Relaxed structures from a DFT study of C on O's site next to interstitial H in ZrO2 (P21/c); at a 4-fold site of O

They can include metastable forms, forms that only their symmetry keeps from distorting, and reference structures, such as a clean host or a free molecule. Many lattices were held, and may come from another functional. Learned potentials proposed many of the starting structures, and made any amorphous part.

A supercell with the defect (1 C, 1 H, 47 O and 24 Zr atoms, charge -1), relaxed in HSE06:
73
Lattice="-6.0151 5.2249 5.2704 -6.0151 -5.2249 5.2704 3.43 0 10.5114" pbc="T T T"
O -3.477 0.893 3.452
Zr -1.709 -0.262 3.788
Zr -4.679 -2.838 4.17
Zr -4.666 2.383 4.157
O -3.024 -1.69 4.477
O -1.12 1.348 5.144
O -5.798 -1.272 5.404
C -0.559 -1.274 5.389
O -5.786 3.963 5.361
O -3.935 -3.531 6.025
O -3.925 1.737 6.073
Zr -2.21 -2.373 6.365
Zr -2.2 2.848 6.364
Zr -5.095 0.216 6.796
Zr 0.016 0.299 6.79
O -3.412 -0.91 7.12
O -6.665 -3.892 7.784
O -6.679 1.334 7.756
O -1.544 1.37 7.788
O -6.196 3.861 7.944
O -6.22 -1.351 8.029
O -1.082 -1.334 8.082
O -4.332 -4.323 8.678
O -9.49 0.902 8.685
O -4.344 0.851 8.679
O 0.817 0.917 8.714
Zr -7.779 -0.225 9.008
Zr -2.632 -0.223 9.015
Zr 2.52 -0.224 8.97
Zr -5.537 -2.838 9.427
Zr -5.558 2.394 9.369
O -8.983 -1.703 9.745
O -3.819 -1.719 9.745
O -3.764 3.453 9.684
O -7.101 1.218 10.393
O -1.934 1.26 10.413
O -6.636 -1.276 10.657
O -1.492 -1.277 10.683
O -4.769 -3.485 11.312
O -4.743 1.691 11.303
O 0.377 1.725 11.334
H -5.895 3.424 11.35
Zr -3.056 -2.383 11.634
Zr -3.055 2.832 11.614
Zr -5.969 0.226 12.042
Zr -11.13 0.22 12.051
Zr -0.793 0.216 12.083
O -9.401 -0.872 12.358
O -4.261 -0.902 12.373
O 0.9 -0.919 12.375
O -4.235 4.342 12.36
O -2.38 -3.883 13.024
O -7.519 1.345 13.031
O -2.379 1.343 13.028
O -7.07 -1.335 13.284
O -1.94 -1.339 13.29
O -1.909 3.879 13.267
O -5.197 0.912 13.94
Zr -8.646 -0.226 14.256
Zr -3.499 -0.218 14.261
Zr -6.406 -2.829 14.707
Zr -6.413 2.39 14.688
O -4.695 -1.705 15.008
O -4.694 3.512 14.991
O -2.81 1.271 15.647
O -2.84 -3.952 15.656
O -7.97 1.266 15.666
O -7.496 -1.267 15.917
O -5.634 1.708 16.572
Zr -3.919 -2.396 16.895
Zr -3.92 2.839 16.865
Zr -6.826 0.22 17.318
O -5.117 -0.899 17.622

A supercell with the defect (1 C, 1 H, 47 O and 24 Zr atoms, charge -1), relaxed in PBEsol:
73
Lattice="-6.0151 5.2249 5.2704 -6.0151 -5.2249 5.2704 3.43 0 10.5114" pbc="T T T"
O -3.483 0.878 3.466
Zr -1.701 -0.263 3.785
Zr -4.682 -2.844 4.17
Zr -4.673 2.376 4.157
O -3.013 -1.704 4.462
O -1.132 1.347 5.151
O -5.788 -1.27 5.396
C -0.544 -1.267 5.379
O -5.779 3.965 5.355
O -3.941 -3.514 6.041
O -3.931 1.75 6.088
Zr -2.199 -2.369 6.361
Zr -2.195 2.855 6.367
Zr -5.099 0.218 6.796
Zr 0.007 0.306 6.792
O -3.403 -0.896 7.105
O -6.676 -3.889 7.791
O -6.689 1.334 7.761
O -1.557 1.373 7.798
O -6.188 3.859 7.938
O -6.21 -1.354 8.022
O -1.072 -1.336 8.069
O -4.339 -4.337 8.691
O -4.352 0.834 8.698
O -9.495 0.888 8.7
O 0.808 0.9 8.73
Zr -7.772 -0.232 9.009
Zr -2.626 -0.229 9.017
Zr 2.523 -0.23 8.972
Zr -5.541 -2.844 9.428
Zr -5.563 2.391 9.364
O -8.978 -1.716 9.732
O -3.81 -1.736 9.732
O -3.761 3.44 9.671
O -7.113 1.224 10.4
O -1.943 1.256 10.421
O -6.627 -1.271 10.649
O -1.481 -1.276 10.673
O -4.775 -3.47 11.329
O -4.751 1.709 11.318
O 0.371 1.739 11.347
H -5.873 3.426 11.355
Zr -3.047 -2.378 11.637
Zr -3.049 2.838 11.618
Zr -11.14 0.228 12.049
Zr -5.974 0.231 12.042
Zr -0.798 0.22 12.08
O -9.398 -0.858 12.344
O -4.233 4.355 12.346
O -4.253 -0.887 12.358
O 0.906 -0.905 12.359
O -2.389 -3.882 13.033
O -7.529 1.347 13.037
O -2.39 1.344 13.034
O -7.06 -1.336 13.276
O -1.929 -1.342 13.282
O -1.902 3.876 13.261
O -5.204 0.896 13.955
Zr -8.644 -0.231 14.256
Zr -3.492 -0.224 14.26
Zr -6.413 -2.833 14.705
Zr -6.421 2.383 14.686
O -4.688 -1.72 14.992
O -4.689 3.495 14.975
O -2.85 -3.955 15.662
O -7.982 1.263 15.674
O -2.818 1.268 15.654
O -7.489 -1.265 15.91
O -5.643 1.721 16.586
Zr -3.914 -2.39 16.894
Zr -3.916 2.841 16.864
Zr -6.833 0.224 17.318
O -5.111 -0.886 17.608

A supercell with the defect (1 C, 1 H, 47 O and 24 Zr atoms, charge -1), relaxed in RPBE:
73
Lattice="-6.0151 5.2249 5.2704 -6.0151 -5.2249 5.2704 3.43 0 10.5114" pbc="T T T"
O -3.506 0.841 3.506
Zr -1.696 -0.262 3.788
Zr -4.686 -2.839 4.17
Zr -4.673 2.379 4.157
O -2.984 -1.744 4.419
O -1.147 1.339 5.158
O -5.761 3.97 5.348
O -5.773 -1.266 5.387
C -0.533 -1.266 5.375
O -3.97 -3.469 6.08
O -3.959 1.789 6.129
Zr -2.193 -2.371 6.36
Zr -2.196 2.851 6.368
Zr -5.103 0.215 6.795
Zr 0.003 0.296 6.794
O -3.376 -0.854 7.063
O -6.691 -3.887 7.798
O -6.708 1.339 7.769
O -1.574 1.374 7.804
O -6.17 3.857 7.935
O -6.195 -1.358 8.013
O -1.056 -1.335 8.062
O -4.362 -4.373 8.726
O -9.523 0.85 8.739
O -4.383 0.792 8.737
O 0.782 0.862 8.77
Zr -7.772 -0.226 9.008
Zr -2.627 -0.224 9.017
Zr 2.525 -0.227 8.971
Zr -5.543 -2.842 9.428
Zr -5.562 2.395 9.363
O -3.741 3.409 9.634
O -8.953 -1.752 9.694
O -3.783 -1.778 9.691
O -7.132 1.225 10.411
O -1.957 1.253 10.428
O -6.611 -1.268 10.641
O -1.467 -1.272 10.667
O -4.764 1.729 11.349
H -5.874 3.426 11.344
O -4.8 -3.439 11.363
O 0.344 1.779 11.387
Zr -3.048 -2.384 11.634
Zr -3.048 2.835 11.617
Zr -11.137 0.227 12.047
Zr -5.975 0.227 12.043
Zr -0.799 0.217 12.082
O -4.23 -0.855 12.322
O 0.934 -0.864 12.319
O -9.368 -0.816 12.304
O -4.208 4.387 12.314
O -2.406 -3.879 13.04
O -2.405 1.348 13.043
O -7.544 1.352 13.047
O -7.044 -1.341 13.269
O -1.913 -1.345 13.274
O -1.884 3.871 13.253
O -5.229 0.861 13.993
Zr -8.641 -0.225 14.256
Zr -3.491 -0.22 14.26
Zr -6.414 -2.831 14.704
Zr -6.421 2.39 14.69
O -4.662 3.458 14.939
O -4.664 -1.756 14.955
O -2.867 -3.959 15.669
O -7.996 1.259 15.681
O -2.834 1.265 15.662
O -7.475 -1.26 15.902
O -5.668 1.761 16.626
Zr -3.913 -2.395 16.895
Zr -3.914 2.839 16.864
Zr -6.834 0.221 17.319
O -5.084 -0.846 17.569

A supercell with the defect (1 C, 1 H, 47 O and 24 Zr atoms, charge -1), relaxed in r2SCAN:
73
Lattice="-6.0151 5.2249 5.2704 -6.0151 -5.2249 5.2704 3.43 0 10.5114" pbc="T T T"
O -3.486 0.875 3.473
Zr -1.705 -0.259 3.785
Zr -4.683 -2.837 4.169
Zr -4.669 2.384 4.157
O -3.013 -1.706 4.454
O -1.131 1.347 5.152
O -5.788 -1.27 5.393
C -0.548 -1.27 5.382
O -5.775 3.965 5.353
O -3.945 -3.51 6.045
O -3.936 1.754 6.097
Zr -2.202 -2.375 6.365
Zr -2.196 2.848 6.368
Zr -5.099 0.212 6.794
Zr 0.01 0.296 6.794
O -3.398 -0.89 7.098
O -6.677 -3.891 7.793
O -6.691 1.334 7.764
O -1.558 1.372 7.8
O -6.186 3.859 7.935
O -6.21 -1.354 8.018
O -1.07 -1.332 8.071
O -4.343 -4.342 8.697
O -4.362 0.824 8.706
O -9.501 0.883 8.707
O 0.804 0.896 8.739
Zr -7.774 -0.224 9.009
Zr -2.629 -0.223 9.019
Zr 2.524 -0.224 8.973
Zr -5.541 -2.837 9.427
Zr -5.557 2.398 9.362
O -8.974 -1.718 9.726
O -3.807 -1.741 9.724
O -3.754 3.434 9.66
O -7.113 1.223 10.404
O -1.943 1.257 10.423
O -6.625 -1.272 10.647
O -1.481 -1.277 10.673
O -4.778 -3.47 11.334
O -4.748 1.705 11.321
H -5.894 3.423 11.346
O 0.366 1.744 11.355
Zr -3.052 -2.386 11.636
Zr -3.05 2.83 11.618
Zr -11.134 0.222 12.048
Zr -5.971 0.226 12.041
Zr -0.797 0.214 12.079
O -9.39 -0.851 12.336
O -4.224 4.36 12.342
O -4.248 -0.883 12.352
O 0.912 -0.898 12.351
O -2.391 -3.882 13.035
O -7.53 1.347 13.042
O -2.39 1.345 13.038
O -7.058 -1.336 13.274
O -1.927 -1.34 13.279
O -1.897 3.876 13.258
O -5.208 0.893 13.962
Zr -8.644 -0.223 14.257
Zr -3.494 -0.217 14.261
Zr -6.411 -2.826 14.704
Zr -6.418 2.392 14.688
O -4.686 -1.722 14.986
O -4.683 3.493 14.97
O -2.852 -3.953 15.665
O -7.982 1.264 15.676
O -2.819 1.27 15.656
O -7.488 -1.265 15.908
O -5.646 1.727 16.594
Zr -3.916 -2.398 16.895
Zr -3.916 2.835 16.865
Zr -6.831 0.219 17.317
O -5.105 -0.879 17.6
